Relaxed structures: Fm-3m Co2MnSi(211) on Pbam Ru5Si3(100)

1 cell of Co2MnSi(211) on 1 of Ru5Si3(100), with [01-1] along [001]; the film is strained by +1.9% and +1.3% in the plane and −1.8% along its normal. The learned potential PET-MAD placed the film on the substrate, for up to three pairs of terminations. DFT then relaxed up to 6 Å on each side of the interface, with the rest of the substrate held and the rest of the film rigid, and the same atoms of each slab alone.

The interface (22 Co, 11 Mn, 25 Ru and 26 Si atoms), relaxed in r2SCAN+rVV10:
84
Lattice="4.0162 0 0 0 9.7748 0 0 0 38.4" pbc="T T F"
Ru 0.008 7.106 7.001
Ru 2.007 3.989 7.097
Si 2.011 1.579 7.357
Si 2.015 8.34 7.825
Ru 0.003 0.015 7.911
Si 4.014 4.946 7.904
Ru 0.001 2.596 8.527
Ru 2.007 6.138 8.766
Ru 4.015 7.62 9.516
Si 2.01 3.579 9.612
Ru 2.008 1.103 9.657
Ru 0 4.874 10.353
Si 0 9.765 10.415
Ru 0 2.233 11.176
Si 2.009 6.177 11.161
Ru 2.007 8.659 11.259
Ru 2.008 3.818 12.1
Ru 0 7.107 12.142
Si 2.008 1.334 12.287
Ru 0 0 12.967
Si 0 4.887 12.967
Si 2.008 8.441 13.647
Ru 0 2.668 13.791
Ru 2.008 6.02 13.796
Si 2.008 3.635 14.592
Ru 2.008 0.994 14.749
Ru 0 7.549 14.841
Ru 4.016 4.931 15.498
Si 0 9.739 15.63
Si 2.008 6.208 16.234
Ru 0 2.255 16.398
Ru 2.008 8.587 16.638
Ru 2.008 3.81 16.936
Si 2.008 1.15 17.192
Ru 0.001 6.945 17.69
Si 0 4.422 18.077
Ru 0.001 0.118 18.202
Si 2.009 7.849 19.001
Ru 2.012 2.398 19.13
Ru 2.009 5.319 19.122
Co 0.002 8.625 20.188
Si 0.003 1.438 20.303
Co 0.002 3.784 20.312
Mn 0.001 6.265 20.253
Mn 2.01 9.606 21.185
Co 2.01 7.115 21.337
Si 2.01 4.66 21.44
Co 2.01 2.269 21.544
Co 0.002 0.582 22.468
Co 0.002 5.486 22.51
Si 0.002 7.924 22.491
Mn 0.002 3.041 22.586
Mn 2.01 6.301 23.626
Co 2.01 8.738 23.575
Si 2.01 1.367 23.669
Co 2.01 3.862 23.675
Co 0.002 7.097 24.74
Mn 0.002 9.527 24.74
Co 0.002 2.192 24.794
Si 0.002 4.656 24.78
Co 2.01 0.56 25.892
Mn 2.01 3.004 25.892
Co 2.01 5.448 25.892
Si 2.01 7.891 25.892
Si 0.002 1.375 27.01
Co 0.002 3.818 27.01
Mn 0.002 6.262 27.01
Co 0.002 8.706 27.01
Co 2.01 2.189 28.128
Si 2.01 4.633 28.128
Co 2.01 7.077 28.128
Mn 2.01 9.52 28.128
Co 0.002 0.56 29.245
Mn 0.002 3.004 29.245
Co 0.002 5.448 29.245
Si 0.002 7.891 29.245
Si 2.01 1.375 30.363
Co 2.01 3.818 30.363
Mn 2.01 6.262 30.363
Co 2.01 8.706 30.363
Co 0.002 2.189 31.481
Si 0.002 4.633 31.481
Co 0.002 7.077 31.481
Mn 0.002 9.52 31.481

The slab of Pbam Ru5Si3(100) alone (25 Ru and 15 Si atoms), relaxed in r2SCAN+rVV10:
40
Lattice="4.0162 0 0 0 9.7748 0 0 0 25.6" pbc="T T F"
Ru 0.008 7.106 6.833
Ru 2.007 3.989 6.929
Si 2.011 1.579 7.188
Ru 0.003 0.015 7.743
Si 4.014 4.946 7.736
Si 2.015 8.34 7.657
Ru 0.001 2.596 8.358
Ru 2.007 6.138 8.598
Ru 4.015 7.62 9.347
Si 2.01 3.579 9.443
Ru 2.008 1.103 9.489
Ru 0 4.874 10.184
Si 0 9.765 10.246
Ru 0 2.233 11.007
Si 2.009 6.177 10.992
Ru 2.007 8.659 11.09
Ru 2.008 3.818 11.932
Ru 0 7.107 11.974
Si 2.008 1.334 12.118
Ru 0 0 12.798
Si 0 4.887 12.798
Si 2.008 8.441 13.478
Ru 0 2.668 13.623
Ru 2.008 5.951 13.702
Ru 2.008 1.079 14.486
Ru 0 7.541 14.6
Si 2.008 3.554 14.68
Si 0 0.051 15.389
Ru 0 4.904 15.427
Ru 2.008 8.626 16.085
Si 2.008 6.179 16.172
Ru 4.016 2.192 16.303
Ru 2.008 3.688 17.062
Ru 0 7.21 17.254
Ru 0 0.025 17.852
Si 0 4.872 17.912
Si 2.008 1.534 18.061
Si 2.008 8.265 18.395
Ru 2.008 5.844 18.689
Ru 0 2.757 18.84

The strained slab of Fm-3m Co2MnSi(211) alone (22 Co, 11 Mn and 11 Si atoms), relaxed in r2SCAN+rVV10:
44
Lattice="4.0162 0 0 0 9.7748 0 0 0 25.6" pbc="T T F"
Mn 0.004 6.174 7.122
Co 0.004 3.646 7.2
Co 0.004 8.675 7.172
Si 0.004 1.283 7.361
Co 2.012 2.186 8.22
Co 2.012 7.021 8.249
Mn 2.012 9.48 8.245
Si 2.012 4.571 8.295
Mn 0.004 2.937 9.439
Co 0.004 5.378 9.402
Si 0.004 7.823 9.398
Co 0.004 0.485 9.475
Si 2.012 1.318 10.54
Mn 2.012 6.193 10.523
Co 2.012 8.638 10.533
Co 2.012 3.746 10.55
Co 0.004 2.1 11.694
Si 0.004 4.553 11.667
Co 0.004 6.991 11.651
Mn 0.004 9.423 11.688
Co 2.012 0.466 12.8
Mn 2.012 2.91 12.8
Co 2.012 5.354 12.8
Si 2.012 7.797 12.8
Si 0.004 1.281 13.918
Co 0.004 3.725 13.918
Mn 0.004 6.168 13.918
Co 0.004 8.612 13.918
Co 2.012 2.095 15.035
Si 2.012 4.539 15.035
Co 2.012 6.983 15.035
Mn 2.012 9.427 15.035
Co 0.004 0.466 16.153
Mn 0.004 2.91 16.153
Co 0.004 5.354 16.153
Si 0.004 7.797 16.153
Si 2.012 1.281 17.271
Co 2.012 3.725 17.271
Mn 2.012 6.168 17.271
Co 2.012 8.612 17.271
Co 0.004 2.095 18.389
Si 0.004 4.539 18.389
Co 0.004 6.983 18.389
Mn 0.004 9.427 18.389

The interface (22 Co, 11 Mn, 25 Ru and 26 Si atoms), relaxed in r2SCAN+rVV10:
84
Lattice="4.0162 0 0 0 9.7748 0 0 0 38.4" pbc="T T F"
Ru 4.013 2.037 7.06
Si 2.008 6.086 7.197
Ru 2.01 8.728 7.253
Ru 2.013 3.737 7.941
Ru 0.002 7.212 7.962
Si 2.006 1.223 8.056
Si 0.004 4.924 8.709
Ru 4.015 0.005 8.876
Ru 0.003 2.69 9.547
Ru 2.01 5.947 9.643
Si 2.008 8.495 9.573
Ru 2.009 1.133 10.508
Si 2.011 3.597 10.64
Ru 0.001 7.548 10.554
Si 0 0.003 11.393
Ru 0.001 4.879 11.364
Si 2.008 6.221 12.035
Ru 0 2.219 12.18
Ru 2.008 8.706 12.221
Ru 2.008 3.818 13.105
Ru 0 7.107 13.147
Si 2.008 1.334 13.291
Si 0 4.876 13.922
Ru 0 9.763 13.989
Si 2.008 8.444 14.619
Ru 2.008 6.028 14.721
Ru 0 2.633 14.774
Si 2.008 3.525 15.744
Ru 2.008 0.984 15.807
Ru 0 7.551 15.882
Ru 0 4.86 16.356
Si 0 0.002 16.613
Si 2.008 6.394 17.035
Ru 0 2.357 17.472
Ru 2.008 8.598 17.789
Ru 2.008 4.294 18.091
Si 2.008 1.32 18.206
Ru 0 6.677 18.742
Ru 0 9.702 19.109
Si 0.001 4.265 19.339
Si 2.009 7.623 20.175
Mn 2.01 2.765 20.27
Co 2.008 0.287 20.354
Co 2.009 5.246 20.374
Co 0 8.504 21.319
Mn 0.001 6.087 21.394
Si 0.001 1.204 21.461
Co 0.001 3.619 21.499
Co 2.009 6.877 22.518
Co 2.009 1.961 22.555
Si 2.009 4.424 22.585
Mn 2.009 9.274 22.565
Co 0.001 0.32 23.668
Mn 0.001 2.766 23.709
Co 0.001 5.227 23.676
Si 0.001 7.659 23.657
Si 2.009 1.127 24.81
Co 2.009 3.582 24.805
Mn 2.009 6.029 24.795
Co 2.009 8.46 24.812
Co 0.001 1.936 25.936
Si 0.001 4.38 25.936
Co 0.001 6.824 25.936
Mn 0.001 9.267 25.936
Co 2.009 0.307 27.053
Mn 2.009 2.751 27.053
Co 2.009 5.194 27.053
Si 2.009 7.638 27.053
Si 0.001 1.122 28.171
Co 0.001 3.565 28.171
Mn 0.001 6.009 28.171
Co 0.001 8.453 28.171
Co 2.009 1.936 29.289
Si 2.009 4.38 29.289
Co 2.009 6.824 29.289
Mn 2.009 9.267 29.289
Co 0.001 0.307 30.406
Mn 0.001 2.751 30.406
Co 0.001 5.194 30.406
Si 0.001 7.638 30.406
Si 2.009 1.122 31.524
Co 2.009 3.565 31.524
Mn 2.009 6.009 31.524
Co 2.009 8.453 31.524

The slab of Pbam Ru5Si3(100) alone (25 Ru and 15 Si atoms), relaxed in r2SCAN+rVV10:
40
Lattice="4.0162 0 0 0 9.7748 0 0 0 25.6" pbc="T T F"
Ru 4.013 2.037 6.866
Si 2.008 6.086 7.003
Ru 2.01 8.728 7.059
Ru 2.013 3.737 7.747
Ru 0.002 7.212 7.768
Si 2.006 1.223 7.861
Si 0.004 4.924 8.515
Ru 4.015 0.005 8.682
Ru 0.003 2.69 9.353
Ru 2.01 5.947 9.449
Si 2.008 8.495 9.379
Ru 2.009 1.133 10.314
Si 2.011 3.597 10.446
Ru 0.001 7.548 10.36
Si 0 0.003 11.198
Ru 0.001 4.879 11.17
Si 2.008 6.221 11.841
Ru 0 2.219 11.985
Ru 2.008 8.706 12.027
Ru 2.008 3.818 12.911
Ru 0 7.107 12.952
Si 2.008 1.334 13.097
Si 0 4.883 13.732
Ru 0 0 13.791
Si 2.008 8.442 14.434
Ru 0 2.662 14.604
Ru 2.008 5.993 14.634
Ru 2.008 1.028 15.576
Si 2.008 3.556 15.617
Ru 0 7.539 15.593
Si 0 0.019 16.335
Ru 0 4.891 16.28
Si 2.008 6.236 17.009
Ru 0 2.294 17.244
Ru 2.008 8.645 17.393
Ru 2.008 3.91 18.014
Si 2.008 1.321 18.167
Ru 0 7.131 18.175
Si 0 4.816 18.708
Ru 0 9.744 18.717

The interface (22 Co, 11 Mn, 25 Ru and 26 Si atoms), relaxed in r2SCAN+rVV10:
84
Lattice="4.0162 0 0 0 9.7748 0 0 0 38.4" pbc="T T F"
Ru 0.001 4.782 7.031
Si 0.001 9.691 6.958
Ru 0 2.204 7.566
Si 2.012 6.174 7.585
Ru 2.008 8.826 7.701
Ru 2.011 3.705 8.377
Ru 0.004 7.21 8.473
Si 2.01 1.313 8.718
Si 0.003 4.933 9.363
Ru 0 0.001 9.451
Ru 0.002 2.692 10.138
Ru 2.01 5.912 10.143
Si 2.009 8.441 10.09
Ru 2.009 1.119 11.11
Ru 0.001 7.547 11.112
Si 2.009 3.577 11.245
Si 0 0 11.932
Ru 0 4.887 11.932
Si 2.008 6.221 12.612
Ru 0 2.219 12.757
Ru 2.008 8.706 12.799
Si 1.996 1.286 13.702
Ru 2.008 3.818 13.682
Ru 0 7.107 13.724
Si 4.008 4.882 14.505
Ru 3.989 9.748 14.51
Si 2.031 8.44 15.191
Ru 0.047 2.649 15.377
Ru 1.999 6.001 15.415
Ru 1.992 1.036 16.073
Si 2.023 3.628 16.364
Ru 0.046 7.64 16.454
Ru 0.012 4.885 17.06
Si 0.051 0.162 17.176
Si 2.319 6.527 17.75
Ru 3.1 2.224 18.092
Ru 2.115 9.056 18.247
Ru 0.466 6.864 19.082
Si 1.058 1.538 19.228
Ru 0.863 4.052 19.237
Co 2.906 0.672 20.305
Co 2.687 5.601 20.262
Mn 2.879 3.155 20.399
Si 2.707 8.004 20.427
Mn 0.854 9.569 21.352
Co 0.867 2.272 21.48
Si 0.759 4.733 21.541
Co 0.746 7.138 21.504
Si 2.845 1.462 22.592
Co 2.8 3.922 22.632
Mn 2.768 6.35 22.602
Co 2.83 8.806 22.587
Co 0.814 0.663 23.692
Mn 0.797 3.107 23.741
Co 0.775 5.557 23.744
Si 0.802 8.014 23.74
Co 2.808 2.304 24.841
Mn 2.813 9.645 24.846
Si 2.797 4.76 24.873
Co 2.803 7.201 24.858
Si 0.799 1.516 25.985
Co 0.799 3.959 25.985
Mn 0.799 6.403 25.985
Co 0.799 8.847 25.985
Co 2.807 0.701 27.102
Mn 2.807 3.145 27.102
Co 2.807 5.588 27.102
Si 2.807 8.032 27.102
Co 0.799 2.33 28.22
Si 0.799 4.774 28.22
Co 0.799 7.218 28.22
Mn 0.799 9.661 28.22
Si 2.807 1.516 29.338
Co 2.807 3.959 29.338
Mn 2.807 6.403 29.338
Co 2.807 8.847 29.338
Co 0.799 0.701 30.455
Mn 0.799 3.145 30.455
Co 0.799 5.588 30.455
Si 0.799 8.032 30.455
Co 2.807 2.33 31.573
Si 2.807 4.774 31.573
Co 2.807 7.218 31.573
Mn 2.807 9.661 31.573

The slab of Pbam Ru5Si3(100) alone (25 Ru and 15 Si atoms), relaxed in r2SCAN+rVV10:
40
Lattice="4.0162 0 0 0 9.7748 0 0 0 25.6" pbc="T T F"
Si 0.001 9.691 6.84
Ru 0.001 4.782 6.914
Ru 0 2.204 7.449
Si 2.012 6.174 7.467
Ru 2.008 8.826 7.583
Ru 2.011 3.705 8.26
Ru 0.004 7.21 8.356
Si 2.01 1.313 8.6
Si 0.003 4.933 9.246
Ru 0 0.001 9.334
Ru 0.002 2.692 10.02
Ru 2.01 5.912 10.025
Si 2.009 8.441 9.973
Ru 2.009 1.119 10.992
Ru 0.001 7.547 10.995
Si 2.009 3.577 11.128
Si 0 0 11.815
Ru 0 4.887 11.815
Si 2.008 6.221 12.495
Ru 0 2.219 12.639
Ru 2.008 8.706 12.681
Ru 2.008 3.818 13.565
Ru 0 7.107 13.607
Si 2.008 1.325 13.722
Si 0 4.882 14.383
Ru 0 9.747 14.433
Si 2.008 8.475 15.127
Ru 0 2.652 15.249
Ru 2.008 5.994 15.31
Ru 2.008 1.055 16.183
Si 2.008 3.58 16.204
Ru 0 7.534 16.226
Ru 0 4.879 16.896
Si 0 0.012 17.086
Si 2.008 5.99 17.777
Ru 2.008 8.516 17.787
Ru 0 2.288 17.88
Ru 2.008 3.717 18.545
Si 2.008 1.023 18.629
Ru 0 6.963 18.719
